Relaxed structures: Pd3Ti on amorphous SiO2

The learned potential PET-MAD made the oxide and the electrode by melting and quenching. DFT then relaxed the atoms toward forces of 0.1 eV/Å.

A periodic stack of oxide and electrode (O68Pd59Si34Ti19), relaxed in r2SCAN:
180
Lattice="10.5 0 0 0 10.5 0 0 0 25.9165" pbc="T T T"
O 1.639 3.367 0.039
O 3.79 7.855 0.114
Si 5.402 1.431 0.216
O 5.114 10.328 0.258
O 3.987 2.169 0.372
O 1.778 5.947 0.407
Si 2.206 7.517 0.395
O 6.424 8.055 0.504
O 8.3 3.61 0.621
Si 4.969 8.781 0.73
O 8.772 9.366 0.715
Si 2.699 2.791 1.098
O 6.492 1.811 1.352
Si 7.774 8.294 1.387
O 8.691 6.963 1.694
O 1.769 8.354 1.712
Si 7.862 2.553 1.814
O 1.931 1.653 1.947
O 9.03 1.437 2.13
O 3.196 3.946 2.112
O 4.652 8.843 2.315
O 7.232 8.759 2.841
O 0.009 9.704 3.036
O 7.524 3.298 3.236
Si 8.927 6.51 3.219
Si 1.526 9.024 3.189
Si 9.704 0.596 3.375
Si 5.75 9.135 3.443
Si 1.901 1.389 3.549
O 9.989 5.287 3.631
Si 3.477 3.896 3.705
O 2.395 10.336 3.681
O 5.941 0.198 3.817
O 5.036 3.61 3.936
O 7.491 6.18 3.908
O 0.359 1.527 4.072
O 1.978 7.837 4.22
O 2.726 2.561 4.298
O 2.992 5.315 4.278
O 9.674 7.497 4.342
O 8.559 0.38 4.485
Si 6.502 3.358 4.519
O 5.29 8.344 4.754
Si 7.032 0.508 4.986
Si 10.208 6.105 5.085
Si 2.531 6.607 5.165
O 6.693 2.019 5.421
Si 7.476 5.919 5.524
O 6.715 4.515 5.645
O 1.093 6.082 5.885
O 9.006 5.682 6.098
O 6.823 9.877 6.132
O 3.543 6.875 6.338
O 6.878 7.184 6.31
Si 5.855 8.515 6.3
Pd 10.412 2.103 6.668
Pd 4.194 8.375 7.879
Pd 1.798 0.44 8.05
Pd 2.003 3.256 8.142
Pd 9.504 4.263 8.222
Pd 4.042 5.533 8.223
Pd 9.665 10.159 8.249
Pd 7.852 1.907 8.323
Pd 1.411 8.299 8.373
Pd 6.628 4.346 8.511
Ti 1.499 5.647 8.537
Pd 4.519 0.721 8.568
Pd 6.712 7.059 8.626
Pd 6.982 9.844 8.578
Ti 10.422 1.976 8.995
Ti 3.15 9.755 10.012
Pd 5.174 2.847 10.246
Pd 8.35 5.703 10.258
Pd 2.937 7.184 10.275
Ti 8.21 8.367 10.349
Pd 2.4 1.716 10.397
Pd 2.955 4.419 10.422
Pd 0.146 7.069 10.446
Pd 5.43 8.487 10.384
Ti 7.933 3.201 10.459
Ti 5.387 5.745 10.476
Pd 0.639 9.838 10.508
Ti 6.064 0.543 10.585
Pd 0.156 4.113 10.628
Pd 8.626 0.54 10.7
Ti 0.079 1.547 11.886
Pd 6.771 4.569 12.348
Pd 7.023 7.203 12.315
Pd 1.619 5.775 12.437
Ti 1.692 8.256 12.438
Pd 4.465 9.99 12.387
Ti 4.116 2.064 12.475
Pd 6.751 1.964 12.607
Ti 9.413 6.026 12.617
Pd 4.23 7.234 12.636
Pd 9.59 8.717 12.579
Pd 2.005 0.302 12.733
Pd 7.082 9.799 12.731
Pd 1.778 3.142 12.766
Pd 9.217 3.404 12.842
Pd 4.17 4.531 12.944
Pd 9.032 0.927 13.798
Pd 0.472 7.129 14.508
Pd 5.687 6.117 14.58
Pd 3.081 8.769 14.57
Pd 3.795 0.962 14.661
Pd 0.41 4.43 14.72
Ti 5.702 8.723 14.697
Pd 0.578 9.801 14.739
Pd 8.049 4.76 14.76
Ti 2.962 6.082 14.759
Pd 8.195 7.528 14.806
Ti 1.166 1.743 14.94
Ti 5.757 3.409 14.851
Pd 6.541 0.754 15.112
Pd 3.028 3.509 15.322
Ti 8.677 9.91 15.712
Ti 9.035 2.644 15.897
Ti 6.976 6.189 16.734
Pd 4.267 7.43 16.706
Pd 1.692 6.089 16.805
Ti 2.044 9.194 16.767
Pd 4.645 10.006 16.846
Pd 5.003 2.172 16.89
Pd 4.738 4.871 16.934
Pd 9.426 5.427 16.933
Pd 10.072 8.144 16.891
Pd 2.485 1.179 17.1
Pd 0.646 3.207 17.083
Pd 6.953 8.667 17.069
Pd 10.395 0.564 17.176
Pd 7.219 3.643 17.203
Pd 7.661 0.915 17.498
O 3.225 9.815 19.919
O 4.593 4.677 20.035
O 3.277 2.165 20.058
O 7.805 0.502 20.169
O 4.914 7.441 20.192
O 9.894 9.208 20.436
O 5.772 2.381 20.562
Si 4.444 8.955 20.63
Si 2.872 0.733 20.718
Si 4.368 3.2 20.721
O 5.544 10.163 20.674
O 1.272 0.678 20.913
Si 6.45 0.986 20.965
Si 4.852 5.996 20.994
Si 8.551 9.888 21.106
Si 0.317 10.049 21.534
O 7.475 8.885 21.804
O 6.177 5.602 21.918
O 3.581 6.029 22.017
O 9.477 0.201 22.221
O 3.644 0.724 22.178
O 3.926 8.685 22.153
O 3.875 3.489 22.258
O 7.005 1.225 22.478
O 1.091 9.132 22.605
Si 3.563 4.842 23.134
Si 4.038 9.959 23.146
Si 6.856 8.779 23.326
Si 6.24 5.787 23.575
O 5.611 9.839 23.62
O 6.169 7.388 23.675
O 8.336 3.074 23.891
O 2.152 4.862 23.915
Si 7.387 1.767 23.952
O 4.856 5.1 24.119
O 8.214 8.893 24.195
Si 1.364 9.36 24.188
O 2.874 10 24.292
O 7.514 5.335 24.494
O 5.972 1.981 24.714
O 0.101 10.16 24.833
O 8.227 0.811 24.946
Si 8.601 4.214 25.026
O 10.142 4.785 25.002
O 1.404 7.975 24.981
Si 9.017 9.937 25.134
Si 1.262 4.785 25.287

A periodic stack of oxide and electrode (O68Pd59Si34Ti19), relaxed in r2SCAN:
180
Lattice="10.5 0 0 0 10.5 0 0 0 26.9506" pbc="T T T"
O 3.817 0.563 0.139
O 1.345 6.392 0.364
O 2.827 4.254 0.805
O 5.666 9.284 0.953
Si 7.093 8.549 1.074
O 8.248 9.642 1.356
Si 4.553 10.369 1.37
O 10.46 8.36 1.514
Si 0.772 6.984 1.774
O 3.371 9.533 2.084
O 10.32 0.513 2.237
O 5.283 1.036 2.204
O 1.891 2.123 2.193
Si 9.617 9.561 2.221
Si 2.699 3.543 2.268
O 7.041 7.449 2.289
O 10.351 5.825 2.458
O 1.959 7.4 2.803
O 4.145 3.276 2.897
Si 0.539 1.726 3.024
O 10.182 3.126 3.108
O 4.533 7.319 3.056
Si 3.24 8.305 3.121
O 1.89 4.489 3.304
Si 5.005 2.023 3.441
Si 0.278 4.613 3.479
Si 6.016 7.765 3.5
O 9.293 9.176 3.747
O 6.113 9.409 3.802
O 6.379 2.697 3.969
O 7.885 5.006 4.421
O 0.892 1.224 4.53
O 4.205 1.15 4.561
O 3.199 9.035 4.56
Si 7.071 3.688 5.03
O 10.396 5.046 4.984
O 6.324 7.458 5.095
Si 9.276 8.915 5.335
Si 6.385 9.102 5.412
Si 3.784 10.31 5.378
Si 8.983 5.707 5.466
O 9.27 7.31 5.508
O 7.855 9.503 5.937
Si 0.952 0.576 6.019
O 0.002 9.729 6.025
O 8.088 2.915 6.081
O 5.137 9.804 6.187
O 2.528 0.176 6.337
O 6.148 4.268 6.264
O 8.496 5.298 6.967
O 0.586 1.613 7.198
Si 7.479 3.952 7.307
Pd 3.725 2.831 8.689
Pd 5.463 8.054 8.812
Pd 3.028 10.405 8.849
Pd 5.848 0.436 8.868
Ti 1.178 1.884 8.95
Pd 1.765 4.622 8.962
Pd 8.076 9.106 9.033
Pd 8.636 1.388 9.084
Pd 0.278 9.838 9.108
Pd 9.491 4.168 9.151
Pd 4.806 5.37 9.152
Pd 7.703 6.385 9.191
Pd 10.413 7.05 9.21
Pd 2.709 7.489 9.182
Pd 6.705 3.337 9.354
Ti 4.458 1.619 10.532
Ti 4.326 9.1 10.58
Ti 7.315 0.104 10.874
Ti 1.312 8.529 10.927
Pd 0.701 3.285 11.085
Ti 8.629 2.926 11.165
Pd 1.501 5.947 11.211
Ti 9.371 5.94 11.203
Pd 10.138 0.747 11.263
Pd 3.51 3.946 11.313
Pd 6.658 8.053 11.256
Pd 2.427 0.61 11.429
Pd 6.907 5.237 11.423
Pd 4.259 6.646 11.374
Pd 9.286 8.645 11.406
Pd 6.008 2.716 11.941
Pd 5.342 10.313 12.604
Pd 3.103 8.592 12.954
Pd 7.898 1.251 13.088
Ti 2.128 3.007 13.204
Pd 0.532 7.601 13.235
Pd 5.11 4.819 13.387
Pd 0.177 4.878 13.386
Ti 2.751 6.017 13.418
Pd 8.339 6.687 13.399
Ti 5.574 7.5 13.495
Pd 10.35 2.177 13.556
Pd 7.96 4.008 13.585
Ti 9.957 10.015 13.586
Pd 7.587 9.225 13.719
Pd 4.242 1.891 13.885
Pd 1.84 0.308 13.962
Pd 4.07 9.848 15.181
Pd 6.356 0.767 15.29
Pd 3.395 4.174 15.275
Pd 6.562 5.826 15.371
Pd 9.533 8.121 15.418
Ti 6.046 3.277 15.456
Pd 1.186 6.137 15.548
Pd 3.854 7.094 15.485
Pd 8.651 2.325 15.625
Ti 9.078 5.269 15.575
Ti 1.612 8.686 15.614
Pd 0.786 3.367 15.924
Pd 6.351 8.516 15.969
Ti 2.842 1.585 16.081
Pd 0.335 0.602 16.24
Ti 8.367 10.141 16.439
Pd 8.048 6.926 17.382
Ti 5.185 0.01 17.483
Pd 7.487 4.27 17.518
Ti 2.492 4.636 17.51
Pd 4.833 5.479 17.481
Pd 4.52 2.704 17.565
Pd 2.526 10.066 17.63
Ti 9.649 2.835 17.835
Pd 10.337 5.455 17.785
Pd 0.117 8.632 17.764
Pd 7.121 1.598 17.852
Pd 2.241 6.988 17.894
Pd 4.571 8.265 18.035
Pd 7.196 9.391 18.499
Pd 9.513 0.473 18.594
O 0.088 3.315 19.71
O 2.472 2.496 20.567
O 4.951 1.25 20.72
Si 0.899 2.343 20.848
O 6.027 6.008 20.808
O 0.426 0.808 20.9
O 8.511 4.513 20.903
O 0.13 8.54 20.919
Si 10.11 4.398 20.959
Si 3.93 2.449 21.26
O 4.578 3.902 21.338
O 0.243 5.869 21.253
Si 7.509 5.685 21.457
O 8.423 7.016 21.531
Si 10.026 7.256 21.733
Si 0.303 9.937 21.768
O 0.336 3.357 22.01
Si 5.294 5.16 22.046
Si 4.941 0.579 22.233
O 4.262 9.616 22.381
O 9.425 10.008 22.642
O 3.843 1.737 22.742
O 1.627 9.82 22.682
O 6.775 4.981 22.778
O 6.332 0.691 23.045
O 4.234 5.777 23.075
O 10.192 7.659 23.33
Si 3.001 9.381 23.408
O 2.939 7.846 23.891
Si 9.269 8.92 23.868
O 7.808 8.258 24.079
O 0.064 1.908 24.254
Si 3.932 6.668 24.401
Si 6.466 0.791 24.676
O 3.278 10.289 24.696
O 5.35 7.32 24.88
O 7.958 1.321 25.073
O 9.71 9.866 25.135
Si 9.561 1.011 25.244
O 5.188 1.66 25.194
Si 6.63 8.26 25.202
O 6.197 9.816 25.284
O 2.483 2.118 25.514
O 3.183 5.765 25.532
Si 3.702 1.065 25.586
Si 0.92 2.529 25.557
O 1.013 4.138 25.849
O 10.36 1.677 26.547
Si 2.097 5.139 26.596
O 7.297 7.8 26.604

A periodic stack of oxide and electrode (O68Pd59Si34Ti19), relaxed in r2SCAN:
180
Lattice="10.5 0 0 0 10.5 0 0 0 27.1712" pbc="T T T"
O 3.41 2.408 0.018
Si 2.356 5.438 0.223
Si 1.147 9.659 0.502
O 0.064 2.152 0.61
O 0.793 5.613 0.664
Si 10.281 6.892 0.664
O 0.641 8.213 0.958
O 3.205 4.634 1.37
O 5.651 8.394 1.372
Si 3.346 3.007 1.543
O 1.208 0.119 1.798
O 9.123 6.857 1.778
Si 0.704 1.645 2.029
O 4.65 2.384 2.255
O 2.013 2.536 2.347
O 6.382 0.279 2.477
Si 6.136 9.162 2.711
Si 5.684 1.575 3.197
O 10.091 1.72 3.211
O 7.54 8.463 3.233
Si 8.75 7.349 3.271
O 4.822 9.05 3.684
O 6.702 2.715 3.766
O 8.258 6.002 4.015
O 10.149 7.781 4.036
O 3.926 4.384 4.449
O 4.963 0.934 4.511
O 2.515 0.083 4.638
O 9.897 3.882 4.641
Si 9.845 2.261 4.728
O 1.637 5.885 4.681
Si 4.086 10.073 4.726
Si 8.976 5.124 5.168
Si 0.569 7.044 5.196
Si 7.061 2.995 5.336
Si 3.116 5.565 5.282
O 8.368 1.926 5.465
O 0.489 1.588 5.636
O 3.792 6.966 5.647
Si 4.072 3.438 5.826
Si 1.987 1.021 5.894
O 3.049 2.235 5.92
O 7.701 4.394 5.859
O 9.935 6.141 6.011
O 1.481 8.116 5.983
O 5.617 2.998 6.109
O 4.063 9.372 6.183
Si 3.063 8.096 6.648
O 3.323 4.65 6.688
O 2.037 0.346 7.36
Pd 8.086 0.881 7.662
Pd 4.02 5.161 8.831
Pd 2.864 7.926 8.926
Ti 3.042 10.364 8.875
Pd 5.733 0.16 8.975
Pd 6.551 2.914 8.978
Pd 7.956 6.782 9.018
Pd 9.413 4.591 9.12
Pd 5.47 7.815 9.111
Pd 3.903 2.466 9.19
Ti 9.108 2.131 9.332
Pd 8.616 9.338 9.334
Pd 0.463 0.252 9.498
Pd 1.141 3.068 9.67
Ti 6.215 5.286 9.819
Pd 1.423 5.783 9.837
Pd 10.036 7.452 10.897
Pd 7.643 0.715 11.029
Ti 6.924 8.54 10.984
Pd 2.546 1.07 11.134
Ti 5.229 1.519 11.051
Ti 3.038 4.161 11.075
Pd 4.495 9.474 11.149
Pd 7.9 3.501 11.193
Pd 3.927 6.65 11.158
Pd 1.862 8.816 11.289
Ti 10.252 4.691 11.466
Pd 10.097 1.872 11.581
Ti 10.001 9.797 11.642
Pd 7.844 6.151 11.689
Pd 5.494 4.664 12.146
Pd 1.632 6.071 12.605
Pd 4.062 2.582 13.005
Pd 1.436 3.227 12.953
Pd 5.873 7.352 13.116
Ti 3.402 8.012 13.225
Pd 8.448 8.441 13.208
Pd 6.257 10.127 13.156
Pd 6.687 2.36 13.293
Pd 1.074 0.434 13.395
Pd 3.626 0.036 13.618
Pd 9.192 3.4 13.629
Pd 8.812 0.643 13.746
Pd 9.631 6.069 13.818
Pd 0.619 8.397 13.763
Ti 7.169 5.022 14.007
Pd 3.352 4.757 14.276
Ti 0.948 4.713 15.027
Pd 0.35 2.129 15.28
Ti 2.892 2.189 15.331
Pd 2.321 7.014 15.337
Pd 4.916 8.866 15.337
Ti 7.501 9.524 15.371
Pd 5.369 1.044 15.523
Pd 5.47 3.651 15.479
Pd 5.165 6.28 15.559
Ti 2.219 9.645 15.646
Ti 7.78 2.185 15.658
Pd 7.731 7.004 15.655
Ti 10.216 7.571 15.982
Pd 9.966 10.184 16.021
Pd 9.113 4.505 16.134
Ti 3.488 5.017 17.02
Pd 1.3 3.532 17.329
Ti 6.808 4.974 17.257
Pd 1.672 0.87 17.377
Pd 7.119 0.189 17.453
Pd 9.259 2.108 17.527
Pd 3.853 2.593 17.6
Pd 0.946 6.081 17.586
Pd 3.484 7.623 17.578
Ti 5.91 8.013 17.564
Pd 4.263 10.254 17.614
Pd 8.607 8.6 17.741
Pd 1.032 8.783 17.778
Pd 6.474 2.736 17.96
Pd 8.694 6.043 18.273
Pd 5.194 5.792 18.855
O 7.333 1.535 20.106
O 9.736 2.513 20.588
O 9.816 10.34 20.624
Si 8.856 1.159 20.786
O 10.374 7.598 20.918
O 0.446 4.897 21.225
O 5.46 0.177 21.398
Si 6.588 1.334 21.591
Si 10.086 9.057 21.63
Si 10.22 3.522 21.754
Si 0.441 6.395 21.89
O 8.079 1.003 22.238
O 1.918 6.887 22.379
O 8.686 8.872 22.391
O 3.572 8.987 22.443
O 5.93 2.406 22.636
O 0.891 9.273 22.618
O 0.668 2.617 22.725
O 8.966 4.003 22.7
Si 4.849 9.925 22.723
Si 2.197 8.354 23.047
O 9.976 6.327 23.209
O 6.141 9.126 23.276
Si 7.715 9.013 23.652
O 4.413 0.6 23.766
Si 9.407 4.985 23.936
Si 5.293 1.942 24.082
Si 0.617 2.749 24.346
O 7.819 7.657 24.469
O 8.188 10.217 24.612
O 0.183 4.285 24.659
O 2.393 8.185 24.654
O 4.441 3.121 24.767
O 2.029 2.304 24.945
O 8.231 5.243 25.013
O 10.028 1.839 25.092
O 6.391 1.524 25.182
Si 8.101 6.714 25.711
Si 7.361 0.411 25.813
Si 3.157 3.113 25.753
O 2.602 4.6 26.027
O 4.716 8.267 25.964
Si 3.119 8.203 26.112
O 9.532 7.001 26.406
Si 9.908 1.259 26.591
O 6.675 9.717 26.626
O 0.101 10.297 26.62
O 6.889 6.977 26.747
O 8.33 1.144 26.868
O 2.582 9.487 26.945
O 2.879 6.908 27.041
Si 5.981 8.314 26.969

A periodic stack of oxide and electrode (O68Pd59Si34Ti19), relaxed in r2SCAN:
180
Lattice="10.5 0 0 0 10.5 0 0 0 26.4432" pbc="T T T"
Si 1.828 2.688 -0.001
O 3.803 9.123 0.114
Si 7.776 4.369 0.273
O 6.498 5.353 0.31
O 0.424 3.073 0.729
Si 4.997 5.787 0.726
O 9.112 5.062 0.854
O 2.977 2.494 1.084
O 8.998 9.746 1.07
O 7.555 3.05 1.183
O 1.127 5.539 1.341
Si 10.455 4.431 1.487
O 4.938 7.188 1.545
Si 3.836 8.38 1.571
O 4.384 4.643 1.672
O 2.38 7.777 1.891
O 5.326 2.208 2.121
Si 4.013 3.147 2.125
O 10.238 7.641 2.109
Si 1.145 6.856 2.293
Si 9.616 9.1 2.414
Si 6.825 2.62 2.559
O 4.172 9.463 2.695
O 10.244 4.205 3.09
O 0.329 9.934 3.069
O 7.691 1.471 3.319
O 8.381 9.108 3.46
O 3.346 3.264 3.588
O 6.673 3.857 3.628
O 1.23 1.708 3.786
O 1.221 6.279 3.82
O 7.697 6.583 3.802
Si 4.704 9.648 4.204
Si 7.46 8.131 4.324
Si 0.563 0.353 4.381
O 5.144 0.702 4.358
Si 0.398 4.984 4.367
O 5.954 8.631 4.397
Si 2.236 2.678 4.594
Si 8.231 1.37 4.871
O 9.622 0.66 5.023
Si 6.908 3.714 5.234
O 1.381 3.965 5.171
O 9.711 5.514 5.346
Si 8.239 6.168 5.308
O 8.31 2.906 5.41
O 3.616 9.42 5.359
O 1.389 10.257 5.603
Si 5.636 1.187 5.837
O 2.903 1.789 5.764
O 8.089 7.727 5.832
O 7.174 0.625 5.86
O 5.717 2.827 5.885
O 7.125 5.155 5.94
Si 2.894 0.123 6.318
O 4.657 0.541 6.927
Pd 1.636 5.007 7.941
Pd 3.113 2.531 8.083
Pd 0.386 2.575 8.222
Pd 9.449 5.003 8.283
Pd 9.615 7.785 8.345
Pd 9.644 0.03 8.506
Pd 6.74 5.407 8.594
Pd 2.06 10.451 8.554
Pd 2.592 7.635 8.729
Pd 4.084 5.221 8.822
Pd 4.71 9.666 8.757
Pd 8.309 2.656 8.935
Pd 6.913 8.192 8.898
Pd 5.655 2.813 9.026
Ti 0.585 6.296 9.617
Pd 7.15 0.378 9.676
Ti 3.823 1.199 9.94
Ti 5.081 6.982 10.114
Ti 10.375 1.496 10.275
Pd 1.996 3.532 10.253
Pd 0.707 8.9 10.366
Pd 8.447 6.471 10.456
Ti 8.664 9.049 10.527
Ti 7.039 4.17 10.657
Pd 9.867 4.123 10.864
Pd 3.321 9.228 10.967
Pd 4.479 4.152 11.229
Pd 2.626 6.404 11.252
Pd 6.047 9.197 11.458
Pd 1.914 0.99 11.627
Pd 5.612 1.565 11.671
Pd 8.281 2.078 11.762
Pd 6.385 6.193 12.241
Pd 0.009 6.754 12.228
Pd 9.97 10.303 12.31
Ti 1.36 4.45 12.452
Pd 4.303 7.72 12.937
Ti 1.601 8.772 12.886
Pd 8.247 8.042 13.002
Ti 7.445 0.058 13.084
Pd 0.071 2.498 13.126
Ti 8.716 4.772 13.139
Ti 4.195 10.411 13.062
Pd 3.466 2.491 13.247
Pd 6.36 3.7 13.362
Ti 4.229 5.157 13.442
Pd 2.043 6.482 14.082
Pd 1.51 0.545 14.298
Pd 5.684 1.351 14.637
Pd 8.358 2.131 14.583
Pd 6.199 8.983 14.701
Pd 1.702 3.761 14.911
Pd 7.288 6.184 14.912
Ti 10.012 6.892 14.857
Pd 9.374 10.013 14.865
Pd 3.361 9.177 15.051
Pd 4.536 6.699 15.396
Pd 9.625 4.39 15.523
Pd 4.343 3.772 15.625
Ti 3.353 1.356 15.848
Pd 0.936 8.551 15.884
Ti 6.909 3.865 15.963
Ti 0.153 1.755 16.094
Ti 7.43 0.326 16.264
Ti 2.413 5.641 16.527
Pd 8.471 8.152 16.586
Ti 6.131 7.735 17.116
Pd 4.895 9.897 17.164
Pd 0.197 6.347 17.291
Pd 2.142 -0.001 17.408
Pd 5.638 2.031 17.383
Pd 8.554 2.461 17.409
Pd 2.079 2.86 17.458
Pd 8.022 5.505 17.473
Pd 3.072 7.747 17.546
Pd 9.902 10.391 17.547
Pd 5.127 5.482 17.633
Pd 7.271 9.944 18.433
O 5.246 4.439 19.603
O 2.928 2.689 20.516
O 7.821 3.635 20.517
O 0.157 3.715 20.606
Si 4.032 3.935 20.661
Si 6.421 4.431 20.826
O 2.755 4.982 20.86
O 9.397 1.483 21.083
Si 1.716 3.696 21.128
O 0.291 9.579 21.09
Si 9.23 3.098 21.203
O 6.755 5.942 21.301
O 8.909 7.457 21.359
O 5.244 3.751 21.795
Si 10.123 0.341 21.961
Si 9.949 8.5 22.023
Si 7.696 6.841 22.272
O 1.586 3.419 22.714
O 9.138 9.771 22.743
O 9.012 3.434 22.761
O 6.979 8.101 22.988
O 0.599 0.995 23.077
O 0.322 7.671 23.108
O 8.291 5.888 23.425
O 2.588 5.568 23.613
Si 8.985 4.529 23.949
Si 1.557 4.388 23.997
O 3.613 7.884 24.166
O 5.274 9.888 24.205
O 0.028 4.829 24.316
Si 6.634 8.939 24.333
Si 0.827 0.498 24.616
O 1.438 9.512 24.575
Si 0.66 8.094 24.651
Si 2.995 6.55 24.814
O 7.705 9.804 25.126
O 8.12 3.96 25.179
Si 4.513 8.786 25.152
O 9.924 0.492 25.406
O 2.177 3.833 25.366
O 1.565 7.025 25.44
O 5.913 7.93 25.41
O 1.807 1.379 25.508
O 9.794 8.309 25.477
O 4.006 5.927 25.889
Si 9.091 9.71 25.912

A periodic stack of oxide and electrode (O68Pd59Si34Ti19), relaxed in r2SCAN:
180
Lattice="10.5 0 0 0 10.5 0 0 0 27.0532" pbc="T T T"
O 5.876 3.882 0.235
Si 0.776 5.582 0.306
O 1.347 1.312 0.646
O 7.602 9.233 0.741
Si 0.421 2.67 0.775
O 4.722 7.601 0.871
O 0.998 4.147 1.036
O 0.978 9.213 1.028
O 0.287 6.689 1.388
Si 5.729 4.655 1.651
O 4.204 5.221 1.662
O 6.969 5.766 1.782
O 9.809 2.51 1.962
Si 4.041 6.794 2.109
Si 1.073 7.951 2.054
O 2.553 7.393 2.304
Si 7.667 9.659 2.278
O 6.605 0.405 2.391
O 9.179 10.192 2.61
O 6.18 3.981 3.092
Si 7.296 5.231 3.337
O 7.338 8.473 3.319
Si 9.572 3.128 3.449
O 8.783 4.525 3.476
O 4.838 6.821 3.479
O 0.438 8.477 3.471
Si 5.619 0.153 3.644
O 5.041 9.18 3.645
Si 10.217 9.89 3.804
O 4.412 1.209 3.94
O 0.868 0.564 3.982
O 0.561 3.194 4.183
Si 6.003 7.78 4.159
O 8.786 2.039 4.382
O 7.026 6.346 4.442
O 6.643 0.342 4.936
Si 1.088 1.861 4.94
O 9.398 10.054 5.242
Si 3.951 1.167 5.5
O 2.55 1.977 5.574
Si 9.053 1.1 5.666
O 5.641 8.06 5.787
O 3.842 10.135 6.04
O 0.045 1.633 6.273
Si 6.434 0.835 6.449
O 5.149 1.855 6.421
O 7.943 1.358 6.823
Si 4.848 9.031 6.819
O 6.094 10.066 7.389
Pd 0.899 4.375 7.526
Pd 2.34 6.679 7.759
Pd 10.268 9.084 7.984
Ti 0.599 1.993 8.346
Pd 3.181 3.079 8.592
Pd 4.572 5.53 8.873
Pd 4.031 8.462 8.935
Pd 10.259 6.341 9.121
Pd 2.639 0.425 9.186
Pd 7.48 5.232 9.244
Ti 1.551 8.356 9.292
Pd 5.79 3.084 9.398
Pd 8.302 1.433 9.456
Pd 9.728 3.707 9.522
Pd 5.47 0.238 9.588
Ti 2.136 4.975 9.708
Pd 8.693 8.48 10.138
Pd 0.114 0.07 10.209
Pd 6.066 7.338 10.29
Ti 4.131 1.914 10.842
Pd 1.543 2.426 10.78
Ti 5.448 5.005 11.208
Ti 8.532 6.098 11.217
Pd 3.359 6.87 11.16
Pd 7.326 0.105 11.541
Ti 9.55 2.084 11.513
Pd 0.602 7.502 11.479
Pd 2.484 9.494 11.479
Ti 4.997 9.28 11.599
Pd 7.23 2.952 11.669
Pd 0.407 4.806 11.719
Pd 3.04 4.226 12.098
Ti 9.568 9.353 12.353
Pd 7.343 8.056 12.512
Pd 0.889 0.661 12.894
Pd 3.697 0.915 13.144
Pd 7.06 5.398 13.229
Pd 5.189 3.35 13.401
Pd 9.204 3.755 13.538
Ti 1.852 6.252 13.496
Ti 6.169 1.024 13.556
Ti 1.132 3.054 13.622
Pd 4.428 6.059 13.584
Pd 9.645 6.528 13.554
Pd 8.779 1.028 13.787
Pd 3.727 8.678 13.763
Pd 1.03 8.687 14.126
Pd 6.07 7.755 14.783
Pd 8.76 8.717 14.807
Pd 3.047 4.036 15.014
Pd 2.044 1.126 15.319
Pd 7.233 3.071 15.258
Pd 0.484 4.991 15.395
Pd 6.883 10.44 15.613
Ti 10.268 0.064 15.717
Pd 4.772 1.818 15.68
Ti 5.628 5.059 15.704
Pd 8.232 5.689 15.764
Pd 9.927 2.597 15.878
Pd 2.585 6.834 15.865
Ti 4.2 9.829 15.978
Ti 0.035 7.382 16.211
Ti 7.267 7.9 16.866
Ti 1.768 3.149 16.986
Pd 1.679 9.263 16.97
Pd 4.733 7.783 17.326
Pd 8.219 1.295 17.497
Pd 3.933 5.006 17.517
Pd 9.311 9.249 17.696
Pd 3.179 1.086 17.796
Pd 5.967 3.056 17.76
Ti 8.297 3.765 17.778
Pd 5.651 0.056 17.917
Pd 0.465 1.153 17.915
Pd 1.223 5.404 17.906
Pd 6.501 5.689 18.115
Pd 9.174 6.507 18.161
Pd 6.913 8.394 19.08
O 8.933 3.801 19.823
O 0.937 2.428 20.309
O 0.848 5.174 20.255
Si 0.02 3.756 20.486
O 2.111 0.006 21.311
Si 8.313 4.16 21.42
O 2.111 7.641 21.351
O 8.268 5.771 21.494
Si 1.548 6.089 21.516
Si 1.198 1.357 21.562
O 9.188 8.189 21.607
O 10.201 0.641 21.695
O 7.012 3.464 22.039
O 9.794 3.691 21.979
O 2.661 5.006 21.993
Si 1.981 9.093 22.174
Si 9.657 9.662 22.234
Si 9.238 6.743 22.392
O 0.276 6.238 22.477
O 1.934 2.414 22.646
O 4.453 3.186 22.854
O 0.53 9.145 22.945
O 8.239 10.011 22.894
Si 2.916 3.728 23.002
Si 6.01 2.911 23.25
O 6.377 1.33 23.445
O 3.007 9.272 23.404
O 8.746 6.527 23.91
Si 7.658 0.504 24.011
O 8.89 1.515 24.375
O 2.674 4.482 24.447
O 6.296 3.642 24.645
O 2.127 7.243 24.655
Si 2.582 8.815 24.916
Si 2.84 5.891 25.28
O 7.381 10.112 25.323
O 4.403 6.252 25.521
Si 8.911 6.281 25.517
O 1.541 9.851 25.643
O 3.906 8.829 25.82
O 6.347 7.852 25.881
Si 9.158 1.722 25.961
O 7.829 5.171 25.995
Si 6.976 3.798 26.117
O 10.308 5.662 26.058
O 8.852 7.814 26.059
O 10.296 2.797 26.325
Si 4.843 7.607 26.329
Si 7.582 8.798 26.275
O 7.79 2.426 26.485
O 9.753 0.313 26.59
O 2.25 5.845 26.773
Si 0.805 10.405 27.008
